Relaxed structures from a DFT study of MoF5 adsorbed on Mo(110) precovered with 23.2 B per nm²

They can include metastable forms and reference structures, such as a clean host or a free molecule. Learned potentials proposed many of the starting structures, and made any amorphous part.

A slab (B26F5Mo65, net moment 0.5 μB), relaxed in rev-vdW-DF2 with the first 32 atoms held:
96
Lattice="10.9074 0 0 -3.6358 10.2836 0 0 0 25" pbc="T T F"
Mo 0 0 6
Mo 2.727 0 6
Mo 5.454 0 6
Mo 8.181 0 6
Mo -0.909 2.571 6
Mo 1.818 2.571 6
Mo 4.545 2.571 6
Mo 7.272 2.571 6
Mo -1.818 5.142 6
Mo 0.909 5.142 6
Mo 3.636 5.142 6
Mo 6.363 5.142 6
Mo -2.727 7.713 6
Mo 0 7.713 6
Mo 2.727 7.713 6
Mo 5.454 7.713 6
Mo 0.909 1.285 8.226
Mo 3.636 1.285 8.226
Mo 6.363 1.285 8.226
Mo 9.089 1.285 8.226
Mo 0 3.856 8.226
Mo 2.727 3.856 8.226
Mo 5.454 3.856 8.226
Mo 8.181 3.856 8.226
Mo -0.909 6.427 8.226
Mo 1.818 6.427 8.226
Mo 4.545 6.427 8.226
Mo 7.272 6.427 8.226
Mo -1.818 8.998 8.226
Mo 0.909 8.998 8.226
Mo 3.636 8.998 8.226
Mo 6.363 8.998 8.226
Mo 4.566 2.59 10.326
Mo 6.356 5.122 10.331
Mo -2.711 7.733 10.298
Mo -0.924 10.253 10.289
Mo 10.88 0.019 10.504
Mo 1.749 2.596 10.457
Mo -1.769 5.095 10.461
Mo 0.894 5.117 10.524
Mo 3.605 5.164 10.483
Mo 0.063 7.675 10.485
Mo 2.748 7.744 10.546
Mo 5.402 7.763 10.46
Mo 1.888 10.254 10.514
Mo 8.174 0.017 10.617
Mo 7.274 2.562 10.573
Mo 9.976 2.566 10.588
Mo 3.583 1.234 12.23
Mo 7.31 6.465 12.259
Mo -1.692 8.913 12.452
Mo 5.308 3.94 12.587
Mo 1.831 6.399 12.657
Mo 0.979 1.183 12.816
Mo 2.764 3.706 12.807
Mo 4.706 6.446 12.792
Mo -1.026 6.45 12.82
Mo 6.482 8.956 12.764
Mo 9.074 1.283 12.937
Mo -0.019 3.845 12.852
Mo 8.045 3.942 12.9
Mo 0.855 9.127 12.902
Mo 6.203 1.414 13.001
Mo 3.616 9.022 13.046
B 4.391 2.432 13.962
B 6.497 5.272 13.98
B 2.654 0.085 14.052
B 8.082 7.739 14.058
B 4.284 0.724 14.318
B 2.809 1.83 14.347
B 3.15 5.469 14.259
B 0.504 7.296 14.265
B -2.668 9.581 14.313
B 8.085 5.964 14.384
B 6.515 6.976 14.404
B 2.017 7.994 14.435
B 10.51 0.27 14.536
B 7.756 2.294 14.541
B 1.386 2.849 14.486
B 1.626 4.658 14.521
B -1.413 4.879 14.518
B 0.237 5.622 14.541
B 3.439 7.132 14.527
B 5.114 8 14.512
B 7.574 0.537 14.592
B -0.2 2.102 14.567
B 9.378 3.117 14.552
B 6.348 3.408 14.558
B 5.292 9.761 14.559
B 2.15 10.004 14.739
F 5.994 3.577 15.903
F 2.185 9.848 16.157
Mo 7.192 1.475 16.596
F 8.292 2.792 17.301
F 8.193 0.164 17.417
F 5.53 1.671 17.384

A slab (B26F5Mo65), relaxed in rev-vdW-DF2 with the first 32 atoms held:
96
Lattice="10.9074 0 0 -3.6358 10.2836 0 0 0 25" pbc="T T F"
Mo 0 0 6
Mo 2.727 0 6
Mo 5.454 0 6
Mo 8.181 0 6
Mo -0.909 2.571 6
Mo 1.818 2.571 6
Mo 4.545 2.571 6
Mo 7.272 2.571 6
Mo -1.818 5.142 6
Mo 0.909 5.142 6
Mo 3.636 5.142 6
Mo 6.363 5.142 6
Mo -2.727 7.713 6
Mo 0 7.713 6
Mo 2.727 7.713 6
Mo 5.454 7.713 6
Mo 0.909 1.285 8.226
Mo 3.636 1.285 8.226
Mo 6.363 1.285 8.226
Mo 9.089 1.285 8.226
Mo 0 3.856 8.226
Mo 2.727 3.856 8.226
Mo 5.454 3.856 8.226
Mo 8.181 3.856 8.226
Mo -0.909 6.427 8.226
Mo 1.818 6.427 8.226
Mo 4.545 6.427 8.226
Mo 7.272 6.427 8.226
Mo -1.818 8.998 8.226
Mo 0.909 8.998 8.226
Mo 3.636 8.998 8.226
Mo 6.363 8.998 8.226
Mo 4.568 2.59 10.329
Mo 6.356 5.12 10.332
Mo -2.71 7.734 10.295
Mo -0.924 10.254 10.287
Mo 10.879 0.02 10.503
Mo 1.749 2.597 10.458
Mo -1.768 5.094 10.461
Mo 0.895 5.117 10.523
Mo 3.606 5.165 10.483
Mo 0.065 7.676 10.484
Mo 2.749 7.745 10.546
Mo 5.403 7.762 10.459
Mo 1.89 10.257 10.518
Mo 8.174 0.017 10.617
Mo 7.273 2.562 10.579
Mo 9.974 2.567 10.588
Mo 3.582 1.232 12.231
Mo 7.316 6.468 12.254
Mo -1.694 8.915 12.445
Mo 5.306 3.938 12.591
Mo 1.836 6.398 12.656
Mo 0.979 1.184 12.815
Mo 2.765 3.706 12.806
Mo 4.711 6.448 12.79
Mo -1.021 6.452 12.818
Mo 6.482 8.957 12.766
Mo 9.075 1.281 12.936
Mo -0.018 3.846 12.851
Mo 8.045 3.939 12.906
Mo 0.854 9.124 12.899
Mo 3.622 9.028 13.043
Mo 6.192 1.415 13.05
B 4.38 2.432 13.969
B 6.502 5.28 13.97
B 2.651 0.082 14.052
B 8.087 7.742 14.054
B 4.276 0.721 14.32
B 2.803 1.829 14.348
B 3.155 5.467 14.255
B 0.507 7.295 14.26
B -2.664 9.581 14.312
B 8.091 5.97 14.379
B 6.52 6.979 14.398
B 2.021 7.992 14.428
B 10.514 0.269 14.536
B 7.771 2.302 14.549
B 1.386 2.85 14.486
B 1.629 4.658 14.52
B -1.407 4.885 14.517
B 0.241 5.623 14.54
B 3.443 7.13 14.525
B 5.115 7.997 14.512
B 7.597 0.538 14.607
B -0.198 2.103 14.569
B 9.389 3.126 14.555
B 6.366 3.433 14.556
B 5.301 9.756 14.562
B 2.138 9.978 14.732
F 6.033 3.636 15.903
F 2.195 9.82 16.147
Mo 7.11 1.498 16.552
F 5.377 1.683 17.192
F 8.196 2.792 17.312
F 8.079 0.206 17.434

A slab (B26F5Mo65, net moment 0.7 μB), relaxed in rev-vdW-DF2 with the first 32 atoms held:
96
Lattice="10.9074 0 0 -3.6358 10.2836 0 0 0 25" pbc="T T F"
Mo 0 0 6
Mo 2.727 0 6
Mo 5.454 0 6
Mo 8.181 0 6
Mo -0.909 2.571 6
Mo 1.818 2.571 6
Mo 4.545 2.571 6
Mo 7.272 2.571 6
Mo -1.818 5.142 6
Mo 0.909 5.142 6
Mo 3.636 5.142 6
Mo 6.363 5.142 6
Mo -2.727 7.713 6
Mo 0 7.713 6
Mo 2.727 7.713 6
Mo 5.454 7.713 6
Mo 0.909 1.285 8.226
Mo 3.636 1.285 8.226
Mo 6.363 1.285 8.226
Mo 9.089 1.285 8.226
Mo 0 3.856 8.226
Mo 2.727 3.856 8.226
Mo 5.454 3.856 8.226
Mo 8.181 3.856 8.226
Mo -0.909 6.427 8.226
Mo 1.818 6.427 8.226
Mo 4.545 6.427 8.226
Mo 7.272 6.427 8.226
Mo -1.818 8.998 8.226
Mo 0.909 8.998 8.226
Mo 3.636 8.998 8.226
Mo 6.363 8.998 8.226
Mo 4.563 2.589 10.317
Mo 6.34 5.126 10.309
Mo -2.715 7.736 10.317
Mo -0.916 10.258 10.308
Mo 10.882 0.008 10.528
Mo 1.753 2.603 10.456
Mo 7.288 2.55 10.528
Mo -1.766 5.091 10.456
Mo 0.892 5.117 10.521
Mo 3.588 5.183 10.482
Mo 0.055 7.681 10.482
Mo 5.402 7.766 10.498
Mo 1.885 10.252 10.498
Mo 8.186 0.007 10.63
Mo 9.989 2.558 10.568
Mo 2.747 7.742 10.561
Mo 3.621 1.284 12.267
Mo 7.275 6.413 12.267
Mo 5.327 3.947 12.493
Mo -1.691 8.909 12.493
Mo 1.788 6.385 12.663
Mo 0.995 1.205 12.752
Mo 2.788 3.733 12.801
Mo 8.077 3.91 12.752
Mo -1.045 6.445 12.801
Mo 9.088 1.284 12.947
Mo 6.239 1.391 12.908
Mo -0.014 3.836 12.895
Mo 4.706 6.431 12.873
Mo 6.503 8.916 12.908
Mo 0.859 9.151 12.873
Mo 3.62 8.976 13.088
B 4.518 2.487 14.04
B 8.11 7.661 14.041
B 2.673 0.129 14.073
B 6.503 5.135 14.073
B 4.328 0.756 14.331
B 6.339 3.319 14.334
B 3.11 5.444 14.265
B 6.542 6.904 14.332
B 0.461 7.317 14.266
B -2.62 9.652 14.335
B 2.872 1.884 14.389
B 8.091 5.908 14.389
B 3.3 7.099 14.444
B 1.958 8.049 14.444
B 10.56 0.328 14.521
B 7.697 2.353 14.521
B 1.411 2.836 14.491
B 1.601 4.657 14.512
B -1.432 4.847 14.491
B 0.222 5.632 14.512
B 7.537 0.562 14.564
B -0.187 2.109 14.551
B 9.323 3.098 14.551
B 5.289 9.864 14.564
B 5.138 7.958 14.75
B 2.154 10.068 14.749
F 4.973 7.965 16.182
F 2.215 9.915 16.182
Mo 4.488 10.203 16.686
F 9.851 0.082 17.337
F 7.701 1.603 17.337
F 3.71 9.103 17.952

A slab (B26F5Mo65), relaxed in rev-vdW-DF2 with the first 32 atoms held:
96
Lattice="10.9074 0 0 -3.6358 10.2836 0 0 0 25" pbc="T T F"
Mo 0 0 6
Mo 2.727 0 6
Mo 5.454 0 6
Mo 8.181 0 6
Mo -0.909 2.571 6
Mo 1.818 2.571 6
Mo 4.545 2.571 6
Mo 7.272 2.571 6
Mo -1.818 5.142 6
Mo 0.909 5.142 6
Mo 3.636 5.142 6
Mo 6.363 5.142 6
Mo -2.727 7.713 6
Mo 0 7.713 6
Mo 2.727 7.713 6
Mo 5.454 7.713 6
Mo 0.909 1.285 8.226
Mo 3.636 1.285 8.226
Mo 6.363 1.285 8.226
Mo 9.089 1.285 8.226
Mo 0 3.856 8.226
Mo 2.727 3.856 8.226
Mo 5.454 3.856 8.226
Mo 8.181 3.856 8.226
Mo -0.909 6.427 8.226
Mo 1.818 6.427 8.226
Mo 4.545 6.427 8.226
Mo 7.272 6.427 8.226
Mo -1.818 8.998 8.226
Mo 0.909 8.998 8.226
Mo 3.636 8.998 8.226
Mo 6.363 8.998 8.226
Mo 4.55 2.589 10.316
Mo 6.345 5.131 10.314
Mo -2.699 7.724 10.322
Mo -0.92 10.265 10.318
Mo 10.883 0.021 10.527
Mo 1.745 2.608 10.473
Mo 7.285 2.555 10.508
Mo -1.755 5.097 10.477
Mo 3.59 5.176 10.461
Mo 0.064 7.674 10.499
Mo 2.742 7.73 10.542
Mo 5.414 7.762 10.463
Mo 1.878 10.247 10.469
Mo 8.187 0.012 10.59
Mo 9.989 2.561 10.607
Mo 0.887 5.126 10.577
Mo 3.623 1.284 12.284
Mo 7.309 6.426 12.287
Mo 5.309 3.942 12.481
Mo -1.702 8.912 12.486
Mo 8.031 3.87 12.736
Mo 1.932 6.428 12.727
Mo 0.996 1.198 12.816
Mo 6.249 1.36 12.801
Mo 2.762 3.736 12.791
Mo 4.722 6.433 12.779
Mo 6.486 8.939 12.816
Mo 0.834 9.118 12.82
Mo -1.019 6.453 12.945
Mo 3.654 9.039 12.919
Mo 9.095 1.298 12.954
Mo -0.003 3.898 13.064
B 4.561 2.453 14.05
B 6.466 5.157 14.038
B 2.695 0.107 14.07
B 8.07 7.71 14.084
B 6.287 3.249 14.312
B 0.584 7.323 14.288
B -2.667 9.609 14.336
B 4.366 0.705 14.409
B 2.897 1.853 14.424
B -1.613 4.784 14.439
B 8.028 5.948 14.444
B 6.484 6.935 14.395
B 3.424 7.244 14.446
B 7.64 2.271 14.541
B 1.436 2.817 14.541
B 1.633 4.679 14.502
B 3.331 5.376 14.484
B 5.084 8.004 14.493
B 2.036 8.214 14.497
B 2.207 10.036 14.514
B 10.505 0.286 14.558
B 7.465 0.476 14.579
B -0.212 2.081 14.597
B 9.258 3.052 14.569
B 5.231 9.775 14.584
B 0.155 5.647 14.771
F 3.931 4.951 15.677
F -0.109 5.573 16.192
Mo 2.003 6.431 16.214
F 3.529 7.176 17.006
F 0.882 7.676 17.046
F 1.993 5.257 17.665
